Relaxed structures: Ti3Sb on amorphous Al2O3

The learned potential PET-MAD made the oxide and the electrode by melting and quenching. DFT then relaxed the atoms toward forces of 0.1 eV/Å.

A periodic stack of oxide and electrode (Al58O87Sb15Ti44), relaxed in r2SCAN:
204
Lattice="10.5 0 0 0 10.5 0 0 0 26.0962" pbc="T T T"
Al 9.811 3.153 0.461
O 6.659 5.537 0.746
O 1.922 5.616 0.71
Al 0.273 6.201 0.724
O 4.411 1.464 1.124
O 1.093 3.064 1.16
O 9.075 1.705 1.261
O 6.529 3.017 1.262
O 6.76 10.484 1.3
O 4.026 4.393 1.438
O 9.804 4.815 1.359
O 2.7 9.332 1.388
Al 4.991 10.166 1.44
Al 9.944 0.133 1.498
Al 7.364 8.772 1.648
Al 7.389 1.553 1.707
O 0.446 7.509 1.94
Al 4.902 2.958 1.991
O 5.584 8.439 2.032
O 0.918 0.769 2.186
Al 2.752 5.273 2.256
Al 7.071 5.758 2.415
O 8.01 7.229 2.442
O 8.998 9.415 2.376
Al 1.981 8.146 2.495
Al 2.497 0.162 2.842
O 3.203 6.907 2.807
Al 1.253 2.579 2.861
Al 9.583 4.532 3.109
Al 9.552 7.735 3.124
O 4.276 10.406 3.155
O 7.839 4.417 3.324
Al 4.825 7.517 3.326
O 7.299 1.622 3.435
O 2.014 4.345 3.526
O 10.23 3.009 3.697
O 5.218 3.257 3.723
O 2.504 1.707 3.766
O 9.934 6.031 3.812
O 5.987 6.239 3.771
O 1.677 9.33 3.793
Al 7.047 3.17 4.368
O 9.986 8.173 4.824
O 4.435 8.346 4.819
Al 4.798 10.09 4.848
O 9.626 0.359 4.857
Al 7.842 0.668 4.85
Al 0.406 9.617 5.079
Al 4.689 4.167 5.18
O 6.463 10.265 5.229
Al 9.956 2.104 5.255
Al 2.206 4.769 5.325
O 3.779 5.726 5.436
O 8.224 2.35 5.547
Al 6.842 5.981 5.455
Al 10.056 6.499 5.544
Al 2.59 1.785 5.562
O 6.358 4.296 5.655
O 3.28 3.37 5.823
O 3.577 0.338 5.974
O 0.965 2.088 6.008
O 0.9 5.559 6.011
O 8.419 6.283 6.117
Al 4.321 7.275 6.255
O 6.022 7.022 6.556
O 1.196 9.707 6.615
O 3.394 8.155 7.414
Al 2.861 9.869 7.434
Ti 7.769 7.458 7.79
Ti 0.385 9.437 8.379
Sb 0.148 6.75 8.94
Sb 8.251 9.847 9.137
Sb 4.732 1.613 9.222
Sb 1.435 3.095 9.536
Sb 5.699 7.235 9.565
Ti 2.946 7.939 9.555
Ti 7.431 1.895 9.909
Ti 9.425 4.293 9.995
Ti 2.378 0.168 10.216
Ti 10.194 1.091 10.332
Ti 8.348 7.255 10.469
Ti 5.551 9.807 10.464
Sb 6.845 4.585 10.851
Ti 3.746 3.649 10.994
Ti 0.444 8.822 11
Ti 1.092 5.381 11.318
Ti 8.12 10.486 11.922
Ti 5.779 1.934 11.962
Sb 3.624 6.247 12.066
Ti 8.581 2.775 12.17
Ti 3.171 9.008 12.329
Ti 0.971 2.772 12.375
Ti 6.255 7.319 12.447
Ti 9.006 5.425 12.581
Ti 0.764 0.055 12.887
Sb 9.048 8.166 13.116
Sb 5.704 9.941 13.213
Ti 5.599 4.436 13.296
Ti 1.151 7.324 13.441
Ti 3.497 1.218 13.559
Ti 2.9 3.96 13.637
Sb 9.059 1.192 14.362
Ti 0.469 4.835 14.394
Ti 8.047 3.945 14.759
Ti 3.487 6.543 14.86
Ti 6.285 1.517 15.027
Ti 2.354 9.587 15.037
Ti 1.224 2.126 15.121
Sb 6.235 6.408 15.197
Ti 7.594 9.29 15.309
Ti 10.296 9.446 15.482
Ti 8.98 6.637 15.621
Ti 4.839 9.13 15.669
Ti 4.68 3.944 15.78
Ti 3.703 1.222 16.407
Sb 1.234 7.032 16.425
Sb 9.815 4.019 16.943
Ti 8.614 1.263 17.008
Ti 2.273 4.192 17.01
Sb 1.14 0.454 17.431
Ti 7.139 4.883 17.411
Ti 4.114 6.133 17.602
Sb 5.936 2.378 17.738
Ti 6.482 7.696 17.653
Ti 9.144 8.675 17.74
Ti 3.132 8.849 17.709
Ti 6.612 10.188 17.692
O 2.413 3.512 18.897
O 7.335 5 19.388
Al 8.95 4.159 19.577
O 3.593 8.647 19.64
Al 1.583 2.135 19.656
Al 2.467 5.142 19.661
O 4.2 5.654 19.697
O 6.179 7.687 19.79
O 9.429 8.095 19.803
O 6.341 10.212 19.862
Al 5.948 5.904 20
Al 7.766 8.81 19.958
O 8.246 2.589 20.129
O 0.111 3.176 20.052
O 1.597 6.739 20.161
Al 7.002 1.332 20.334
Al 5.111 9.089 20.383
O 0.593 0.79 20.505
Al 10.409 6.964 20.707
O 9.696 5.339 20.807
Al 9.645 1.73 20.879
Al 2.773 7.823 20.972
O 2.846 1.615 21.188
O 8.428 0.429 21.268
O 1.96 4.509 21.425
Al 0.232 4.121 21.709
O 1.823 9.097 21.704
Al 1.702 0.363 21.766
O 5.977 1.72 21.761
O 6.284 5.853 21.827
O 7.527 8.533 21.772
O 4.618 9.284 22.019
Al 4.285 2.012 22.136
O 3.472 6.801 22.268
O 10.145 2.562 22.367
O 4.476 3.812 22.481
Al 3.165 5.044 22.539
O 0.169 7.28 22.539
Al 8.129 9.943 22.676
Al 6.781 7.287 22.753
Al 6.138 4.439 22.905
O 7.508 3.374 23.001
Al 0.918 8.805 23.211
O 0.948 0.148 23.381
O 10.158 4.681 23.432
Al 6.862 1.707 23.524
O 4.191 0.977 23.596
O 6.7 10.376 23.614
Al 9.747 6.311 23.714
O 9.451 9.292 23.698
Al 5.06 9.78 23.666
Al 9.17 3.136 23.779
O 8.603 1.318 23.947
O 8.122 6.96 23.862
O 5.49 7.788 23.951
Al 3.641 7.133 24.114
O 2.806 5.49 24.184
O 2.352 8.458 24.442
Al 10.092 0.542 24.493
O 6.091 5.121 24.533
O 5.927 2.402 24.919
O 0.127 2.268 25.097
Al 8.926 8.374 25.189
Al 4.267 1.635 25.321
O 3.226 3.205 25.343
O 8.517 3.672 25.442
O 10.149 6.997 25.365
Al 6.104 6.728 25.547
O 2.432 0.801 25.611
O 4.587 9.881 25.585
Al 2.818 9.632 25.727
Al 1.757 2.353 25.793
Al 6.777 3.931 25.782
Al 3.37 4.995 25.81
O 4.292 6.617 25.78
O 9.925 9.929 25.956
O 7.412 8.119 26.059

A periodic stack of oxide and electrode (Al58O87Sb15Ti44), relaxed in r2SCAN:
204
Lattice="10.5 0 0 0 10.5 0 0 0 27.3206" pbc="T T T"
O 6.582 3.558 0.233
Al 3.235 5.847 0.228
O 9.399 4.413 0.288
O 6.822 6.064 0.393
Al 0.664 0.452 0.524
Al 6.083 1.872 0.473
O 4.327 1.41 0.631
O 3.205 4.139 0.558
Al 3.874 10.155 0.777
O 1.361 6.099 0.927
O 2.062 9.804 0.88
Al 3.019 2.554 1.022
Al 1.502 7.912 1.093
Al 7.829 4.805 1.187
Al 6.025 7.566 1.167
O 10.108 8.254 1.351
Al -0.001 5.212 1.473
O 5.291 9.379 1.536
O 4.446 6.607 1.553
O 10.473 1.159 1.959
O 6.499 1.397 2.118
O 9.039 6.023 2.185
Al 6.59 10.133 2.636
O 0.613 4.104 2.677
O 6.964 7.707 2.654
O 2.283 7.76 2.737
O 8.37 9.821 2.735
O 2.643 2.301 2.752
O 7.535 4.17 2.793
Al 8.85 8.048 2.75
Al 0.84 2.372 2.896
Al 3.634 6.567 3.176
Al 6.835 2.669 3.377
Al 9.475 0.465 3.672
O 3.033 4.99 3.708
Al 8.369 5.506 3.875
O 8.171 1.766 4.035
O 0.15 9.457 4.141
O 5.273 3.004 4.24
Al 3.387 3.21 4.214
Al 1.458 8.292 4.188
O 5.986 9.678 4.193
O 0.264 1.625 4.325
Al 1.139 4.946 4.324
O 8.846 7.307 4.357
Al 6.303 7.7 4.395
O 4.498 7.367 4.563
O 9.814 4.827 4.714
O 6.724 5.919 4.691
O 1.228 6.673 4.946
O 1.807 3.493 5.2
O 2.545 9.153 5.262
O 9.036 0.212 5.717
O 3.7 1.742 5.664
Al 8.311 1.882 5.849
Al 0.796 2.191 5.894
O 7.707 3.646 5.87
Al 6.215 9.994 5.921
Al 5.322 2.442 6.007
O 7.044 8.405 5.992
Al 0.028 9.88 5.955
Al 3.051 0.157 6.144
Al 8.586 7.551 6.126
Al 3.796 8.069 6.119
O 6.582 1.208 6.241
Al 6.692 5.086 6.292
Al 9.334 4.455 6.402
O 1.315 0.571 6.486
O 4.553 9.691 6.542
O 9.812 2.707 6.641
O 10.196 8.237 6.601
O 8.243 5.936 6.795
Al 0.905 6.871 6.79
O 5.427 3.94 6.937
O 2.553 7.348 7.148
O 0.178 5.33 7.24
Sb 5.434 6.906 8.405
Ti 5.571 4.031 8.964
Sb 2.616 4.361 9.182
Ti 0.026 5.412 9.242
Ti 2.598 7.171 9.176
Sb 8.198 9.377 9.688
Sb 2.385 10.159 9.731
Ti 4.151 2.006 9.864
Sb 8.25 3.684 10.049
Ti 7.451 6.541 10.266
Ti 5.08 9.047 10.256
Ti 0.003 7.79 10.491
Ti 6.698 1.11 10.697
Ti 0.488 3.14 10.78
Ti 4.56 6.113 11.015
Ti 10.396 0.003 11.54
Ti 1.609 5.85 11.69
Ti 2.815 8.188 11.748
Ti 5.912 3.445 11.939
Ti 4.194 0.622 12.019
Ti 9.486 5.627 12.02
Sb 3.097 3.364 12.082
Ti 8.63 1.993 12.402
Ti 8.239 8.559 12.353
Sb 6.778 6.021 13.002
Ti 5.22 8.507 12.964
Ti 0.719 2.44 13.222
Ti 0.261 7.941 13.362
Sb 2.014 10.287 13.56
Ti 4.088 5.407 13.7
Ti 6.177 1.406 13.889
Ti 9.564 0.169 14.239
Ti 8.753 3.858 14.245
Ti 2.833 7.54 14.5
Ti 3.601 2.458 14.603
Ti 0.645 5.183 14.611
Ti 8.677 6.873 14.948
Sb 7.093 9.364 14.861
Ti 6.086 4.124 15.007
Ti 4.419 10.213 15.479
Ti 0.194 2.439 15.732
Ti 5.497 6.978 15.735
Ti 1.33 10.131 16.147
Ti 7.958 1.767 16.208
Ti 3.246 4.906 16.225
Ti 0.643 7.305 16.413
Ti 5.18 2.296 16.717
Ti 9.258 9.852 16.709
Ti 8.521 4.491 16.855
Sb 3.156 8.183 17.176
Sb 2.615 1.802 17.274
Sb 0.723 4.632 17.534
Sb 5.717 4.853 17.759
Sb 8.802 7.311 17.847
Sb 6.13 0.046 17.888
Ti 10.015 2.042 18.421
Ti 0.361 9.298 18.623
Ti 7.184 2.468 18.954
Ti 8.438 10.428 19.209
O 0.626 2.253 20.211
O 4.038 8.243 20.238
O 1.408 9.803 20.327
O 6.956 6.74 20.423
Al 6.524 4.834 20.603
Al 0.153 0.606 20.693
O 2.308 4.823 20.67
O 9.454 9.649 20.681
O 6.49 2.973 20.758
Al 5.357 7.388 20.9
Al 2.686 8.868 21.045
Al 1.414 3.366 21.239
O 4.965 5.56 21.153
Al 1.063 5.968 21.191
O 9.989 6.825 21.221
Al 8.22 6.624 21.591
Al 3.786 4.438 21.822
O 2.069 7.295 21.828
Al 9.868 8.495 21.871
O 7.406 0.43 22.124
O 2.84 2.844 22.077
O 7.655 5.093 22.189
O 5.721 8.599 22.205
Al 6.29 1.986 22.303
O 0.534 4.577 22.345
O 0.006 0.913 22.534
O 8.314 8.059 22.639
O 2.885 9.83 22.562
O 5.058 3.426 22.94
O 4.929 0.888 23.022
Al 8.787 1.113 23.08
Al 7.193 9.384 23.09
O 0.314 8.945 23.22
Al 4.594 9.54 23.247
O 7.766 2.574 23.304
Al 3.694 2.09 23.438
O 3.463 5.344 23.392
Al 2.707 6.902 23.439
Al 1.41 10.386 23.531
Al 7.721 4.274 23.742
Al 0.413 4.984 24.041
O 3.722 8.089 24.225
O 2.166 1.328 24.259
O 1.153 6.583 24.299
O 8.502 10.417 24.371
Al 4.594 4.49 24.504
O 6.043 9.444 24.466
O 9.221 4.769 24.596
Al 0.348 8.131 24.794
O 6.405 4.64 24.894
O 3.71 3.029 25.048
O 1.565 9.394 25.22
O 0.955 3.888 25.355
Al 2.089 2.528 25.573
O 9.302 2.205 25.739
Al 3.083 8.671 25.755
Al 8.564 0.717 25.939
O 9.655 7.711 25.901
Al 9.76 3.783 26.015
O 4.415 5.527 26.106
Al 6.141 9.661 26.176
O 4.36 9.663 26.452
O 6.86 0.764 26.613
Al 6.007 4.977 26.601
O 2.701 7.549 27.01
O 9.685 10.31 26.992
O 1.72 1.837 27.205
O 7.208 8.619 27.215
Al 9.07 8.62 27.21

A periodic stack of oxide and electrode (Al58O87Sb15Ti44), relaxed in r2SCAN:
204
Lattice="10.5 0 0 0 10.5 0 0 0 26.9483" pbc="T T T"
O 1.273 4.92 0.002
O 4.083 5.32 0.149
O 4.616 2.329 0.185
O 10.383 7.478 0.222
O 6.04 10.445 0.341
O 6.861 4.031 0.359
Al 5.909 8.738 0.494
Al 5.182 3.997 0.623
O 0.589 1.732 0.744
O 7.626 8.231 0.877
Al 0.718 3.501 1.015
Al 2.612 5.29 1.173
Al 5.793 1.331 1.279
O 0.611 9.665 1.264
O 4.453 8.409 1.358
Al 8.024 3.646 1.58
O 7.482 1.909 1.914
O 2.293 3.702 1.921
O 9.772 3.997 1.868
O 1.845 6.639 1.98
Al 0.476 7.908 1.966
Al 0.912 0.644 2.18
O 4.889 4.061 2.415
O 9.424 7.073 2.642
O 6.205 6.899 2.702
Al 7.784 7.844 2.693
O 4.82 1.454 2.782
O 2.41 1.091 2.935
O 7.714 4.738 2.921
Al 4.65 7.752 2.909
Al 3.477 2.833 2.979
Al 8.253 0.818 3.061
O 7.72 9.65 3.121
O 10.031 0.782 3.244
Al 6.038 5.193 3.241
Al 9.409 5.416 3.443
Al 3.832 0.305 3.715
O 3.865 6.353 3.661
O 1.182 8.22 3.744
Al 2.075 6.567 3.819
O 4.358 9.135 4.011
O 0.619 5.521 4.168
O 7.687 7.684 4.583
O 2.96 3.346 4.677
O 8.15 1.108 4.834
Al 7.749 9.403 4.941
O 5.986 5.135 5.001
Al 10.027 0.811 5.071
O 8.779 5.286 5.204
O 3.765 0.907 5.348
O 10.371 2.515 5.347
Al 0.525 8.849 5.251
O 9.413 9.606 5.542
O 1.153 10.49 5.557
Al 1.447 3.231 5.736
Al 4.282 5.896 5.677
O 2.51 6.262 5.656
O 6.324 10.088 5.708
Al 7.225 6.45 5.755
Al 4.921 9.002 5.76
O 5.711 2.478 5.901
Al 0.799 5.998 5.98
O 5.35 7.316 5.986
Al 3.983 2.619 6.118
Al 9.316 3.843 6.102
Al 7.025 1.365 6.256
O 0.214 7.563 6.382
Al 2.612 0.303 6.587
Al 6.314 4.048 6.61
O 0.456 4.443 6.645
O 7.895 3.062 6.704
O 3.542 9.247 6.785
O 2.33 2.242 6.903
O 4.441 4.409 6.867
O 6.945 5.595 7.321
Ti 9.379 8.455 7.679
Ti 7.11 7.204 8.492
Sb 7.362 10.38 8.613
Ti 3.639 9.574 8.736
Ti 2.448 1.617 8.943
Ti 4.514 4.274 9.225
Sb 1.831 4.492 9.449
Sb 0.983 9.482 9.355
Sb 9.539 6.337 9.55
Ti 5.033 1.431 9.786
Sb 4.603 7.041 9.996
Sb 7.097 3.617 10.279
Ti 8.851 8.796 10.468
Ti 1.616 7.139 10.666
Ti 10 4.032 10.887
Ti 6.083 9.338 10.893
Ti 7.22 6.541 11.244
Ti 3.179 10.417 11.219
Ti 3.032 2.942 11.444
Ti 8.084 1.12 11.481
Sb 0.597 1.453 11.452
Ti 5.555 2.493 12.338
Ti 5.054 5.167 12.344
Ti 0.351 9.228 12.299
Ti 9.928 6.657 12.627
Ti 4.147 8.029 12.654
Ti 8.174 4.012 12.954
Sb 2.239 5.705 12.969
Ti 8.125 9.275 12.954
Ti 5.191 10.492 13.244
Ti 0.606 3.429 13.465
Ti 2.526 0.974 13.651
Ti 6.504 7.209 13.96
Ti 7.305 1.663 14.143
Ti 3.602 3.447 14.064
Ti 10.029 0.792 14.151
Ti 1.932 8.258 14.236
Ti 6.263 4.326 14.867
Ti 4.098 6.323 15.08
Ti 9.799 8.517 15.106
Sb 8.689 5.888 15.214
Ti 7.02 9.849 15.533
Ti 4.684 1.292 15.636
Ti 9.188 3.174 15.569
Ti 1.051 5.573 15.557
Ti 4.403 8.967 15.672
Ti 1.626 2.562 15.808
Sb 1.635 10.339 16.084
Ti 6.576 7.266 16.644
Sb 4.097 3.918 16.732
Ti 9.524 0.706 16.817
Sb 7.025 1.995 17.017
Ti 1.613 7.816 17.393
Sb 0.134 3.626 17.787
Sb 8.618 8.783 17.78
Ti 10.049 6.277 18.021
Ti 6.075 9.943 17.953
Ti 2.226 5.25 18.115
Sb 4.347 7.607 18.285
O 1.445 8.417 19.45
O 5.518 0.099 19.844
O 2.191 5.244 20.139
O 10.194 6.53 20.064
O 9.072 3.424 20.287
Al 1.454 6.84 20.271
Al 4.265 9.432 20.339
Al 1.099 9.69 20.526
O 10.28 0.354 20.611
O 2.737 10.457 20.561
O 6.14 3.027 20.712
O 1.033 2.528 20.786
Al 7.643 4.045 20.837
Al 6.365 1.216 20.878
O 7.5 5.849 20.866
Al 9.795 2.084 21.08
O 3.416 2.889 21.135
Al 8.867 7.017 21.085
O 8.211 8.589 21.116
O 8.051 1.103 21.249
Al 1.919 3.958 21.228
Al 2.374 1.481 21.3
Al 8.901 10.066 21.534
Al 4.822 3.702 21.68
O 4.788 5.462 21.82
O 4.569 8.737 21.966
O 2.215 7.023 22.136
O 0.611 9.064 22.106
Al 6.468 5.762 22.305
O 5.563 0.81 22.441
O 7.342 4.186 22.681
O 9.627 6.768 22.703
Al 3.979 7.116 22.812
O 1.754 1.044 22.9
O 9.905 2.597 22.912
O 1.865 3.956 23.026
Al 0.809 7.582 23.154
O 9.233 10.281 23.293
O 6.066 6.979 23.407
O 4.787 3.322 23.477
Al 5.022 9.819 23.455
Al 0.517 10.339 23.522
Al 8.476 3.255 23.761
Al 5.707 1.853 23.875
Al 1.051 2.444 23.864
Al 3.273 4.121 24.121
O 3.739 5.832 24.348
Al 9.378 6.085 24.323
O 3.916 8.591 24.297
O 6.718 9.552 24.31
O 7.452 1.832 24.38
O 1.114 8.958 24.488
Al 8.168 0.129 24.641
O 0.588 6.434 24.604
O 4.607 0.762 24.714
Al 6.763 7.83 24.71
O 9.029 4.49 24.811
O 0.327 1.145 24.926
O 2.575 2.804 25.134
O 8.399 7.375 25.193
Al 2.606 9.012 25.408
Al 3.51 1.465 25.909
Al 4.141 6.67 25.877
O 5.664 7.561 26.067
O 9.185 10.02 26.086
O 2.405 0.073 26.25
Al 1.032 6.535 26.256
O 2.579 7.442 26.283
Al 0.447 0.317 26.505
Al 8.932 8.319 26.648

A periodic stack of oxide and electrode (Al58O87Sb15Ti44), relaxed in r2SCAN:
204
Lattice="10.5 0 0 0 10.5 0 0 0 27.7108" pbc="T T T"
Al 3.771 1.155 0.106
O 4.679 2.678 0.051
Al 2.134 5.434 0.349
O 5.686 7.419 0.263
Al 9.339 5.263 0.36
O 5.129 10.354 0.42
Al 4.463 8.723 0.547
Al 6.295 3.086 0.623
O 8.748 3.554 0.62
Al 9.756 9.541 0.769
O 7.222 1.614 0.89
O 0.475 5.041 0.89
O 8.254 6.431 0.892
Al 6.823 10.416 0.889
O 9.908 0.766 1.035
O 2.382 7.024 1.153
O 1.196 9.387 1.195
O 5.838 4.682 1.447
Al 6.632 6.326 1.388
Al 1.274 0.92 1.499
Al 8.925 2.097 1.725
O 3.14 1.301 1.929
O 2.643 4.468 1.924
O 4.078 8.819 2.279
O 0.419 2.517 2.417
Al 4.313 4.651 2.442
O 9.539 8.749 2.369
Al 0.922 4.233 2.453
O 6.84 9.608 2.504
Al 3.072 7.423 2.748
Al 0.712 9.065 2.923
O 6.821 6.974 2.999
O 8.122 2.133 3.247
O 4.313 6.239 3.193
Al 7.997 8.347 3.172
O 1.043 0.223 3.273
Al 3.793 1.929 3.457
Al 5.267 9.611 3.451
O 4.741 3.477 3.667
O 5.214 0.868 3.829
O 0.088 4.824 3.801
O 1.712 7.897 3.769
Al 0.794 1.749 4.064
Al 5.627 6.86 4.322
Al 6.958 1.5 4.363
O 2.356 2.556 4.376
O 5.178 8.452 4.697
O 8.463 8.096 4.756
O 7.663 0.271 5.311
O 2.458 5.726 5.289
Al 5.299 3.909 5.413
O 10.472 1.363 5.512
Al 10.24 5.043 5.475
O 6.015 5.599 5.519
Al 1.693 7.255 5.548
O 6.649 2.793 5.587
Al 2.465 4.029 5.651
O 0.016 6.737 5.977
O 8.629 4.697 6.145
Al 9.061 0.493 6.216
Al 9.21 7.926 6.248
O 0.797 3.78 6.266
O 3.946 3.595 6.365
O 1.954 8.649 6.507
Al 7.835 3.224 6.845
O 9.821 9.502 6.849
Al 7.271 5.709 6.861
Al 0.306 2.288 7.124
O 8.997 2.01 7.298
O 7.983 7.234 7.327
Al 1.016 9.631 7.536
O 1.251 0.907 7.786
O 6.889 4.291 7.906
Ti 7.525 7.918 9.172
Sb 5.025 7.052 9.382
Sb 1.12 4.016 9.462
Ti 1.921 1.432 9.617
Sb 7.964 0.009 9.851
Ti 6.486 4.522 9.915
Sb 0.968 8.963 10.141
Sb 4.664 1.955 10.428
Ti 3.703 4.862 10.356
Sb 8.754 5.969 10.55
Ti 5.449 9.466 10.871
Ti 1.06 6.014 11.472
Ti 3.337 7.813 11.469
Ti 2.851 0.032 11.653
Ti 8.735 8.538 11.687
Ti 10.174 3.557 11.85
Ti 10.378 0.603 11.862
Ti 2.448 3.192 11.975
Ti 6.165 6.581 12.106
Ti 7.545 1.292 12.245
Ti 5.137 3.785 12.512
Ti 0.886 8.563 12.856
Sb 7.709 4.025 13.017
Ti 3.342 5.655 13.034
Ti 9.537 6.347 13.246
Ti 4.729 1.295 13.434
Sb 6.467 9.295 13.378
Ti 1.872 1.654 13.839
Ti 3.622 9.307 13.86
Ti 9.127 9.915 14.062
Ti 9.678 2.105 14.217
Ti 1.056 4.526 14.17
Ti 2.018 7.184 14.832
Ti 7.062 1.796 14.853
Ti 4.869 7.139 14.857
Ti 3.621 3.513 14.977
Ti 7.597 7.304 15.142
Ti 1.166 10.024 15.226
Ti 9.131 4.766 15.285
Ti 6.112 4.858 15.354
Ti 10.057 7.752 15.681
Ti 3.647 0.989 15.998
Ti 6.08 9.768 16.078
Ti 1.213 2.665 16.337
Ti 9.281 0.084 16.613
Ti 3.416 8.774 16.628
Ti 3.417 5.572 16.751
Ti 5.986 2.26 16.991
Sb 8.774 2.708 17.031
Sb 0.695 5.493 16.989
Ti 5.72 7.268 17.446
Ti 8.134 5.559 17.577
Sb 8.241 8.358 17.832
Sb 1.536 0.353 17.922
Ti 0.912 8.118 18.124
Sb 5.55 4.643 18.344
Sb 4.99 0.162 18.443
Ti 3.528 2.655 18.374
Sb 3.409 7.39 19.004
O 8.806 5.23 19.435
Al 9.595 6.684 20.12
O 0.352 7.945 20.15
Al 9.693 4.033 20.339
O 3.222 3.242 20.364
O 0.114 2.527 20.538
O 0.255 5.332 20.9
Al 1.846 2.356 21.141
Al 4.679 4.463 21.064
O 8.573 0.217 21.22
O 8.401 7.462 21.213
O 6.262 5.54 21.285
Al 9.315 1.712 21.515
O 8.438 3.351 21.457
O 1.84 0.697 21.574
Al 1.143 8.312 21.663
Al 1.718 5.213 21.88
O 3.485 5.574 21.871
Al 8.678 9.136 21.856
O 2.78 8.801 22.061
Al 7.163 4.33 22.188
Al 6.921 6.95 22.213
O 5.661 3.379 22.322
Al 3.125 0.079 22.528
O 1.64 3.538 22.556
O 10.348 9.094 22.597
O 1.459 6.778 22.751
Al 3.508 7.252 22.768
O 5.285 7.505 22.793
O 7.38 8.758 23.02
O 3.634 1.779 23.094
O 9.697 1.766 23.252
O 7.731 5.641 23.377
Al 5.293 2.204 23.643
Al 5.792 8.951 23.707
O 4.357 9.95 23.661
Al 2.817 3.264 23.993
O 6.788 1.382 24.09
O 10.288 4.85 24.198
Al 10.463 3.062 24.258
Al 0.061 9.155 24.333
Al 8.465 1.12 24.431
O 2.484 5.04 24.481
Al 1.035 6.161 24.522
O 3.237 7.579 24.578
O 10.172 7.394 24.689
Al 8.863 6.038 24.758
O 1.493 2.423 24.941
O 4.444 3.248 24.857
O 1.528 9.94 24.938
O 9.089 9.988 25.014
Al 3.699 9.313 25.33
O 9.144 2.429 25.49
O 5.514 8.721 25.472
Al 3.352 6.1 25.645
O 5.161 5.827 25.71
O 7.777 7.302 25.701
Al 1.95 0.95 25.818
O 3.66 0.548 26.02
Al 6.082 7.219 26.185
Al 8.718 8.688 26.245
O 9.026 5.102 26.325
Al 4.865 4.024 26.371
O 1.634 6.541 26.452
Al 8.348 3.506 26.559
O 6.638 3.696 26.681
O 3.411 4.867 27.034
O 3.204 8.674 27.022
O 10.3 8.522 27.098
Al 1.569 8.102 27.549
O 1.87 1.26 27.551
O 8.055 9.523 27.687
